Relaxed structures from a DFT study of the Σ35 (513)[11-2] symmetric tilt grain boundary in fluorite CoSi2

They can include metastable forms and reference structures, such as a clean host or a free molecule. Learned potentials proposed many of the starting structures, and made any amorphous part.

One form of the boundary (28 Co and 56 Si atoms), relaxed in r2SCAN:
84
Lattice="6.5102 0 0 -1.085 6.4191 0 0 0 25.7777" pbc="T T T"
Si 4.537 6.357 0.234
Co 5.614 4.335 0.471
Si 0.196 2.315 0.67
Si 1.289 4.671 1.085
Co 2.4 2.655 1.302
Si 3.446 0.636 1.54
Si 4.549 3.078 2.082
Co 5.622 1.046 2.286
Si 5.582 5.404 2.499
Si 1.298 1.402 2.876
Co 1.24 5.707 3.122
Si 2.409 3.776 3.273
Si 3.405 6.229 3.756
Co 4.479 4.195 4.237
Si 5.78 2.197 4.291
Si 2.375 0.45 4.908
Co 1.536 2.511 4.894
Si 0.235 4.474 4.904
Co 4.213 1.499 5.851
Si 4.369 5.9 5.936
Si 3.268 3.63 6.255
Si 2.017 1.487 6.965
Co 0.982 3.512 7.014
Si -0.168 5.404 7.308
Si 5.296 2.93 7.641
Co 4.115 4.967 7.93
Si 4.167 0.613 8.091
Si 1.975 4.696 8.664
Co 1.946 0.304 8.821
Si 0.885 2.359 9.064
Si 5.216 6.269 9.528
Co 5.242 1.879 9.683
Si 4.164 3.901 9.956
Si 3.069 1.547 10.406
Co 1.984 3.575 10.648
Si 0.889 5.593 10.853
Si -0.196 3.172 11.309
Co 5.242 5.193 11.54
Si 5.244 0.81 11.746
Si 3.071 4.873 12.189
Co 3.056 0.454 12.425
Si 1.958 2.453 12.651
Si 0.888 0.062 13.123
Co -0.189 2.084 13.36
Si 5.229 4.104 13.559
Si 4.137 1.748 13.974
Co 3.025 3.764 14.191
Si 1.979 5.783 14.429
Si 0.876 3.342 14.971
Co -0.197 5.374 15.175
Si -0.156 1.015 15.388
Si 4.127 5.017 15.765
Co 4.186 0.712 16.011
Si 3.016 2.643 16.162
Si 2.02 0.19 16.645
Co 0.946 2.225 17.126
Si -0.355 4.222 17.18
Si 5.19 1.945 17.793
Co 3.89 3.908 17.782
Si 3.05 5.969 17.796
Co 1.212 4.92 18.74
Si 1.056 0.519 18.825
Si 2.157 2.789 19.144
Co 4.443 2.907 19.903
Si 3.408 4.932 19.853
Si 5.593 1.015 20.197
Si 0.129 3.49 20.53
Co 1.31 1.452 20.819
Si 1.258 5.806 20.979
Si 3.45 1.723 21.553
Co 3.479 6.115 21.71
Si 4.54 4.06 21.953
Si 0.209 0.15 22.417
Co 0.183 4.54 22.572
Si 1.262 2.518 22.844
Si 2.357 4.872 23.294
Co 3.441 2.844 23.537
Si 4.536 0.826 23.741
Si 5.621 3.248 24.198
Co 0.183 1.226 24.429
Si 0.182 5.609 24.635
Si 2.354 1.546 25.078
Co 2.369 5.965 25.314
Si 3.467 3.966 25.54

One form of the boundary (28 Co and 56 Si atoms), relaxed in r2SCAN:
84
Lattice="6.5102 0 0 -1.085 6.4191 0 0 0 25.6682" pbc="T T T"
Si 0.187 3.142 0.108
Si 1.261 5.528 0.524
Co 2.363 3.534 0.77
Si 3.467 1.529 0.972
Si 4.535 3.866 1.446
Co 5.63 1.85 1.694
Si -0.901 6.24 1.884
Si 1.27 2.294 2.373
Co 2.361 0.265 2.5
Si 2.351 4.627 2.81
Si 4.544 0.517 3.207
Co 4.541 4.929 3.487
Si 5.556 2.877 3.724
Si 0.225 5.432 4.089
Si 2.401 1.378 4.477
Co 1.21 3.429 4.464
Si 3.483 3.61 5.112
Co 4.505 1.415 5.333
Si 4.698 5.915 5.523
Si 0.27 1.915 5.775
Co 1.506 0.16 6.094
Si 0.123 4.342 6.589
Co 4.218 4.391 7.206
Si 5.037 2.35 7.274
Si 2.95 6.409 7.316
Si 2.151 3.908 8.048
Si 0.917 1.341 8.284
Co 0.942 5.747 8.26
Si 5.24 5.531 8.939
Co 5.215 1.123 9.09
Si 4.159 3.169 9.376
Si 3.072 0.657 9.785
Co 1.98 2.673 9.907
Si 0.905 4.717 10.259
Si -0.177 2.362 10.673
Co 5.237 4.382 10.933
Si 4.153 6.41 11.122
Si 3.05 3.973 11.575
Co 1.993 6.001 11.812
Si 1.993 1.611 11.994
Si -0.185 5.665 12.494
Co -0.173 1.277 12.692
Si 5.238 3.277 12.942
Si 4.164 0.891 13.358
Co 3.062 2.885 13.604
Si 1.958 4.891 13.806
Si 0.89 2.553 14.281
Co -0.204 4.569 14.528
Si 6.326 0.179 14.718
Si 4.156 4.125 15.207
Co 3.064 6.154 15.334
Si 3.074 1.793 15.644
Si 0.881 5.902 16.041
Co 0.884 1.49 16.321
Si -0.131 3.543 16.558
Si 5.201 0.987 16.923
Co 4.215 2.99 17.299
Si 3.025 5.041 17.311
Si 1.942 2.809 17.946
Co 0.92 5.004 18.167
Si 0.727 0.504 18.357
Si 5.155 4.504 18.609
Co 3.919 6.259 18.928
Si 5.302 2.077 19.423
Co 1.207 2.028 20.04
Si 0.388 4.069 20.108
Si 2.475 0.01 20.15
Si 3.275 2.511 20.882
Co 4.483 0.672 21.094
Si 4.508 5.078 21.118
Si 0.185 0.889 21.773
Co 0.21 5.296 21.924
Si 1.266 3.25 22.21
Si 2.353 5.762 22.619
Co 3.445 3.747 22.741
Si 4.52 1.703 23.093
Si 5.602 4.057 23.507
Co 0.189 2.037 23.767
Si 1.272 0.009 23.956
Si 2.375 2.446 24.409
Co 3.432 0.418 24.646
Si 3.432 4.808 24.828
Si 5.61 0.754 25.328
Co 5.598 5.142 25.527

One form of the boundary (56 Co and 112 Si atoms), relaxed in r2SCAN:
168
Lattice="6.5102 0 0 -2.1701 12.8383 0 0 0 25.6768" pbc="T T T"
Si 0.367 2.557 0.119
Si -0.715 9.001 0.074
Si 1.458 4.903 0.493
Co 1.458 9.367 0.738
Si 0.368 11.389 0.657
Co 2.545 2.886 0.82
Si 2.532 7.338 0.921
Si 3.608 0.877 1.077
Si 4.725 3.305 1.455
Si 3.603 9.734 1.471
Co 4.699 7.717 1.62
Co 5.808 1.295 1.729
Si -0.71 5.706 1.83
Si -1.805 12.1 1.98
Si 0.376 8.035 2.249
Si 1.463 1.665 2.445
Co 1.461 6.017 2.476
Si 2.572 4.016 2.787
Si 1.411 10.378 2.822
Co 0.338 12.445 2.795
Si 3.61 6.468 3.132
Si 4.716 0.061 3.266
Co 4.761 4.467 3.448
Co 3.552 10.813 3.524
Si 5.828 2.451 3.724
Si 4.635 8.79 3.661
Si 0.472 4.74 4.118
Co 0.356 8.948 4.296
Si -0.73 11 4.31
Co 1.519 2.779 4.489
Si 1.53 7.054 4.469
Si 2.703 0.887 4.634
Si 3.612 3.288 5.166
Si 4.415 5.601 5.289
Si 2.347 9.645 5.267
Co 4.809 1.251 5.414
Co 3.533 7.595 5.358
Si 3.397 12.024 5.362
Si -0.63 7.604 5.827
Co 1.884 5.202 6.027
Si 0.651 1.313 6.13
Co -0.124 9.706 6.508
Si -0.26 5.152 6.707
Si -1.363 11.476 6.802
Si 4.123 9.087 7.071
Si 5.115 2.572 7.202
Co 4.096 4.549 7.239
Co 2.86 10.998 7.254
Si 3.994 0.309 7.472
Si 2.991 6.781 7.493
Co 1.738 0.118 8.131
Si 1.922 4.41 8.091
Co 0.77 6.501 8.085
Si 0.761 10.926 8.125
Si 0.657 2.03 8.528
Si -0.294 8.511 8.476
Si 5.084 6.008 8.857
Si 3.916 12.401 8.891
Co 4.034 8.046 9.089
Co 5.021 1.578 9.195
Si 3.987 3.618 9.378
Si 2.923 10.047 9.368
Si 2.856 1.279 9.821
Si 1.831 7.742 9.754
Co 1.759 3.335 9.989
Co 0.746 9.783 10.076
Si 0.725 5.393 10.179
Si -0.37 11.801 10.238
Si -1.43 9.36 10.686
Si -0.389 2.898 10.754
Co 5.082 4.943 10.875
Co 3.99 11.362 10.917
Si 3.992 6.964 11.115
Si 5.05 0.518 11.208
Si 2.893 4.59 11.571
Si 1.82 11.034 11.646
Co 1.811 6.626 11.759
Co 2.875 0.202 11.871
Si 1.773 2.204 12.033
Si 0.735 8.642 12.062
Si -0.358 6.243 12.449
Si -1.463 12.637 12.541
Co 5.066 8.26 12.684
Co 6.127 1.801 12.778
Si 5.055 3.837 12.912
Si 3.973 10.281 12.958
Si 2.882 7.935 13.332
Si 3.972 1.449 13.495
Co 2.882 3.471 13.577
Co 1.795 9.953 13.659
Si 1.808 5.5 13.76
Si 0.732 11.962 13.915
Si 0.737 3.104 14.309
Si -0.384 9.533 14.294
Co -0.358 5.121 14.459
Co -1.468 11.543 14.568
Si 5.05 7.132 14.668
Si 6.145 0.738 14.819
Si 3.964 4.804 15.087
Co 2.879 6.822 15.314
Si 2.878 11.174 15.284
Co 4.002 0.393 15.634
Si 1.768 8.823 15.625
Si 2.929 2.46 15.66
Si 0.73 6.37 15.97
Si -0.376 12.777 16.105
Co -0.421 8.372 16.287
Co 0.788 2.025 16.362
Si -0.295 4.048 16.5
Si -1.487 10.387 16.562
Si 3.868 8.098 16.956
Si 5.071 1.838 17.148
Co 3.984 3.89 17.134
Si 2.81 5.784 17.308
Co 2.821 10.06 17.328
Si 1.638 11.951 17.472
Si 0.728 9.55 18.005
Si 1.993 3.194 18.106
Si -0.075 7.237 18.127
Si 0.943 0.815 18.2
Co 0.807 5.243 18.197
Co -0.469 11.587 18.252
Si 4.97 5.235 18.665
Co 2.456 7.636 18.865
Si 3.689 11.525 18.968
Co 4.464 3.132 19.346
Si 4.601 7.686 19.546
Si 5.703 1.363 19.64
Si 0.217 3.751 19.91
Si -0.775 10.266 20.04
Co 1.48 1.84 20.092
Co 0.244 8.289 20.077
Si 1.349 6.057 20.331
Si 0.346 12.529 20.311
Co 3.571 6.337 20.923
Si 2.418 8.429 20.93
Si 3.58 1.912 20.963
Co 2.603 12.72 20.969
Si 4.634 4.328 21.314
Si 3.683 10.809 21.366
Si 0.424 0.438 21.729
Si -0.744 6.83 21.695
Co 0.306 4.793 21.928
Co -0.681 11.261 22.033
Si 1.417 2.792 22.206
Si 0.353 9.22 22.217
Si 2.509 5.096 22.593
Si 1.484 11.559 22.659
Co 2.581 9.503 22.827
Co 3.595 3.055 22.914
Si 3.615 7.446 23.018
Si 4.71 1.037 23.077
Si 5.77 3.479 23.524
Si 4.73 9.94 23.592
Co -0.742 7.895 23.713
Co 0.351 1.476 23.755
Si 0.348 5.874 23.954
Si -0.71 12.32 24.047
Si 1.447 8.248 24.41
Si 2.52 1.804 24.484
Co 2.529 6.213 24.598
Co 1.465 12.636 24.71
Si 3.605 4.196 24.9
Si 2.568 10.634 24.872
Si 4.699 6.595 25.287
Si 5.803 0.201 25.379
Co -0.726 4.578 25.523
Co -1.787 11.038 25.616

One form of the boundary (28 Co and 56 Si atoms), relaxed in r2SCAN:
84
Lattice="6.5102 0 0 -1.085 6.4191 0 0 0 25.4813" pbc="T T T"
Si 5.654 0.47 0.233
Co 5.66 4.883 0.48
Si 0.232 2.845 0.673
Si 1.319 5.248 1.162
Co 2.394 3.215 1.356
Si 3.497 1.19 1.576
Si 4.574 3.562 2.006
Co 5.684 1.567 2.251
Si -0.847 5.979 2.458
Si 1.331 1.985 2.989
Co 1.321 6.37 3.213
Si 2.408 4.306 3.396
Si 4.611 0.249 3.781
Co 4.572 4.64 4.008
Si 5.674 2.631 4.27
Si 0.216 5.02 4.597
Si 2.547 1.118 5.13
Co 1.316 3.121 5.166
Si 3.576 3.39 5.729
Co 4.704 1.246 5.891
Si 4.68 5.703 5.95
Si 0.534 1.419 6.461
Si 0.206 4.44 6.967
Si 5.053 2.422 7.683
Co 4.29 4.468 7.765
Si 4.139 0.1 7.919
Si 2.175 4.228 8.485
Co 0.874 6.035 8.601
Si 0.853 1.602 8.898
Co -0.226 3.737 9.16
Si 5.145 5.858 9.399
Co 5.177 1.434 9.654
Si 4.039 3.374 9.899
Si 3.006 0.994 10.235
Co 1.87 3.029 10.384
Si 0.901 5.105 10.746
Si -0.234 2.614 11.283
Co 5.218 4.663 11.345
Si 5.201 0.254 11.648
Si 3.015 4.292 12.073
Co 1.952 6.335 12.284
Si 1.94 1.928 12.502
Si -0.229 5.949 12.974
Co -0.235 1.536 13.221
Si 5.193 3.574 13.414
Si 4.106 1.171 13.902
Co 3.031 3.204 14.097
Si 1.928 5.229 14.317
Si 0.851 2.857 14.747
Co -0.259 4.852 14.992
Si 6.272 0.44 15.198
Si 4.095 4.434 15.73
Co 4.104 0.049 15.953
Si 3.017 2.113 16.136
Si 0.814 6.17 16.521
Co 0.853 1.779 16.748
Si -0.249 3.788 17.011
Si 5.209 1.399 17.337
Co 4.109 3.298 17.907
Si 2.878 5.302 17.871
Si 1.849 3.029 18.47
Co 0.721 5.174 18.632
Si 0.745 0.716 18.691
Si 4.892 5.001 19.202
Si 5.219 1.979 19.707
Si 0.373 3.998 20.423
Co 1.135 1.951 20.505
Si 1.286 6.319 20.66
Si 3.25 2.191 21.225
Co 4.551 0.384 21.342
Si 4.572 4.817 21.639
Co 5.651 2.682 21.901
Si 0.28 0.561 22.139
Co 0.248 4.985 22.394
Si 1.386 3.045 22.64
Si 2.419 5.425 22.976
Co 3.555 3.39 23.124
Si 4.524 1.314 23.486
Si 5.659 3.805 24.024
Co 0.207 1.756 24.086
Si 0.224 6.165 24.388
Si 2.411 2.127 24.814
Co 3.473 0.084 25.025
Si 3.485 4.491 25.243

One form of the boundary (28 Co and 56 Si atoms), relaxed in r2SCAN:
84
Lattice="6.5102 0 0 -1.085 6.4191 0 0 0 25.0714" pbc="T T T"
Si 3.006 6.015 0.181
Co 4.073 3.992 0.459
Si 5.175 1.97 0.626
Si -0.276 4.36 1.149
Co 0.797 2.325 1.473
Si 1.889 0.302 1.594
Si 2.995 2.726 2.029
Co 4.1 0.695 2.18
Si 4.071 5.07 2.474
Si 6.226 1.035 3.037
Co -0.285 5.429 3.225
Si 0.8 3.433 3.42
Si 1.919 5.816 3.693
Si 4.082 1.776 4.138
Co 2.995 3.822 4.162
Si 5.251 4.125 4.8
Si 0.799 0.057 5.291
Co 6.024 2.075 5.384
Si 1.762 2.32 5.395
Co 3.018 0.466 5.642
Si 3.474 5.316 5.879
Si 4.016 2.106 6.688
Co 2.475 3.675 6.924
Co 5.482 5.284 7.182
Si 1.219 5.529 7.172
Si 0.257 3.267 7.276
Si 5.793 0.915 7.767
Co 3.537 0.612 8.404
Si 3.54 4.986 8.428
Si 2.461 2.607 8.873
Si 1.343 0.223 9.147
Co 0.257 2.22 9.341
Si 5.683 4.245 9.529
Si 4.613 1.861 10.092
Co 3.558 3.904 10.386
Si 2.452 5.936 10.537
Si 1.347 3.511 10.972
Co 0.254 5.534 11.094
Si 0.267 1.15 11.417
Si 4.632 5.179 11.94
Co 4.615 0.783 12.108
Si 3.548 2.806 12.385
Si 2.42 0.404 12.717
Co 1.352 2.427 12.994
Si 0.251 4.449 13.162
Si 5.701 2.06 13.685
Co 4.628 4.095 14.008
Si 3.536 6.117 14.13
Si 2.43 3.693 14.565
Co 1.325 5.725 14.716
Si 1.354 1.349 15.01
Si -0.801 5.384 15.573
Co 5.71 0.99 15.761
Si 4.625 2.986 15.955
Si 3.506 0.603 16.229
Co 2.43 2.597 16.697
Si 1.343 4.643 16.674
Si 0.174 2.294 17.335
Si 4.626 6.362 17.826
Si 3.663 4.099 17.93
Co -0.599 4.344 17.92
Co 2.407 5.953 18.178
Si 1.951 1.103 18.414
Si 1.409 4.313 19.223
Co 2.95 2.744 19.46
Si 4.206 0.89 19.707
Co -0.057 1.135 19.718
Si 5.168 3.152 19.811
Si -0.368 5.504 20.302
Co 1.888 5.807 20.94
Si 1.886 1.433 20.964
Si 2.964 3.813 21.409
Si 4.083 6.196 21.682
Co 5.168 4.199 21.877
Si -0.258 2.174 22.065
Si 0.812 4.559 22.628
Co 1.867 2.515 22.922
Si 2.973 0.483 23.073
Si 4.079 2.908 23.508
Co 5.171 0.885 23.629
Si 5.158 5.269 23.953
Si 0.793 1.24 24.476
Co 0.81 5.637 24.643
Si 1.877 3.613 24.921

The cleaved cell (28 Co and 56 Si atoms), relaxed in r2SCAN:
84
Lattice="6.5102 0 0 -1.085 6.4191 0 0 0 38.7777" pbc="T T F"
Si 4.246 6.323 6.892
Si 2.811 4.34 7.284
Si 1.849 1.402 7.886
Co 0.946 3.45 7.969
Si -0.179 5.456 8.159
Si 5.331 3.047 8.767
Co 4.179 5.024 8.888
Si 4.212 0.715 9.027
Si 2.002 4.662 9.641
Co 2.034 0.287 9.793
Si 0.923 2.318 10.025
Si 5.285 6.299 10.501
Co 5.276 1.902 10.717
Si 4.188 3.933 10.924
Si 3.116 1.537 11.395
Co 2.016 3.546 11.609
Si 0.925 5.577 11.82
Si -0.154 3.175 12.311
Co 5.282 5.199 12.514
Si 5.273 0.797 12.739
Si 3.101 4.85 13.167
Co 3.081 0.435 13.402
Si 1.993 2.447 13.629
Si 0.92 0.056 14.113
Co -0.158 2.073 14.35
Si 5.258 4.097 14.53
Si 4.165 1.74 14.95
Co 3.059 3.753 15.178
Si 2.012 5.766 15.41
Si 0.911 3.331 15.954
Co -0.164 5.358 16.155
Si -0.123 1 16.372
Si 4.161 5.002 16.747
Co 4.218 0.698 16.987
Si 3.049 2.629 17.144
Si 2.055 0.175 17.623
Co 0.983 2.208 18.112
Si -0.319 4.208 18.158
Si 5.22 1.936 18.771
Co 3.923 3.897 18.766
Si 3.088 5.96 18.776
Co 1.253 4.903 19.716
Si 1.097 0.499 19.808
Si 2.193 2.772 20.128
Si 3.446 4.917 20.834
Co 4.474 2.888 20.888
Si 5.626 0.997 21.176
Si 0.158 3.469 21.504
Co 1.342 1.433 21.8
Si 1.291 5.789 21.955
Si 3.478 1.708 22.542
Co 3.51 6.101 22.69
Si 4.562 4.039 22.941
Si 0.238 0.133 23.402
Co 0.209 4.519 23.54
Si 1.289 2.503 23.823
Si 2.382 4.838 24.247
Co 3.462 2.819 24.537
Si 4.574 0.808 24.727
Si 5.65 3.229 25.162
Co 0.229 1.217 25.421
Si 0.22 5.592 25.596
Si 2.39 1.546 26.103
Co 2.393 5.913 26.263
Si 3.483 3.924 26.552
Si 4.563 6.32 26.955
Co 5.668 4.318 27.2
Si 0.229 2.29 27.439
Si 1.32 4.645 27.869
Si 3.466 0.598 28.221
Co 2.42 2.631 28.201
Si 4.606 3.058 28.733
Co 5.57 1.004 28.992
Si -0.883 5.389 29.234
Si 1.186 1.38 29.653
Co 1.285 5.865 29.82
Si 2.322 3.81 30.211
Co 3.548 1.647 30.458
Si 3.495 6.023 30.501
Co 4.533 4.059 30.779
Si 5.698 2.127 31.078
Si 0.207 4.506 31.415
Co 1.27 2.435 31.626
Si 2.046 0.385 31.885

The cleaved cell (28 Co and 56 Si atoms), relaxed in r2SCAN:
84
Lattice="6.5102 0 0 -1.085 6.4191 0 0 0 38.7777" pbc="T T F"
Si 4.129 6.12 7.018
Co 4.191 1.73 7.141
Si 3.113 3.787 7.387
Si 2.095 1.43 7.847
Co 0.911 3.377 7.96
Si -0.206 5.386 8.163
Si 5.24 3.026 8.677
Co 4.155 5.057 9.017
Si 4.18 0.658 9.142
Si 1.968 4.639 9.54
Co 1.987 0.251 9.755
Si 0.886 2.283 9.98
Si 5.272 6.323 10.513
Co 5.256 1.914 10.721
Si 4.158 3.908 10.957
Si 3.062 1.543 11.347
Co 1.969 3.549 11.563
Si 0.892 5.574 11.805
Si -0.183 3.2 12.298
Co 5.248 5.216 12.526
Si 5.243 0.815 12.741
Si 3.057 4.86 13.134
Co 3.049 0.455 13.373
Si 1.959 2.466 13.604
Si 0.893 0.079 14.099
Co -0.186 2.099 14.34
Si 5.229 4.113 14.532
Si 4.134 1.751 14.935
Co 3.024 3.771 15.15
Si 1.984 5.789 15.386
Si 0.879 3.353 15.943
Co -0.193 5.382 16.144
Si -0.152 1.024 16.359
Si 4.129 5.015 16.73
Co 4.189 0.713 16.974
Si 3.025 2.649 17.118
Si 2.027 0.197 17.606
Co 0.96 2.23 18.1
Si -0.345 4.228 18.146
Si 5.197 1.949 18.753
Co 3.893 3.907 18.75
Si 3.059 5.971 18.761
Co 1.231 4.907 19.711
Si 1.078 0.51 19.794
Si 2.174 2.781 20.119
Si 3.426 4.929 20.819
Co 4.459 2.903 20.87
Si 5.604 1.007 21.159
Si 0.143 3.478 21.499
Co 1.322 1.44 21.788
Si 1.273 5.795 21.948
Si 3.461 1.717 22.515
Co 3.492 6.111 22.677
Si 4.548 4.053 22.923
Si 0.222 0.139 23.384
Co 0.193 4.528 23.535
Si 1.271 2.504 23.819
Si 2.365 4.857 24.249
Co 3.446 2.831 24.501
Si 4.548 0.822 24.708
Si 5.629 3.23 25.15
Co 0.195 1.21 25.404
Si 0.197 5.593 25.603
Si 2.37 1.544 26.06
Co 2.383 5.955 26.264
Si 3.47 3.953 26.506
Si 4.548 6.322 26.967
Co 5.625 4.299 27.203
Si 0.204 2.29 27.431
Si 1.296 4.644 27.815
Co 2.396 2.657 28.072
Si 3.502 0.651 28.272
Si 4.545 3.028 28.793
Co 5.642 0.994 29.023
Si -0.888 5.382 29.236
Si 1.323 1.393 29.642
Co 1.299 5.795 29.754
Si 2.387 3.77 30.111
Si 3.448 6.128 30.62
Co 4.568 4.119 30.817
Si 5.748 2.171 30.933
Si 0.26 4.526 31.391
Co 1.339 2.466 31.637
Si 2.367 0.433 31.76
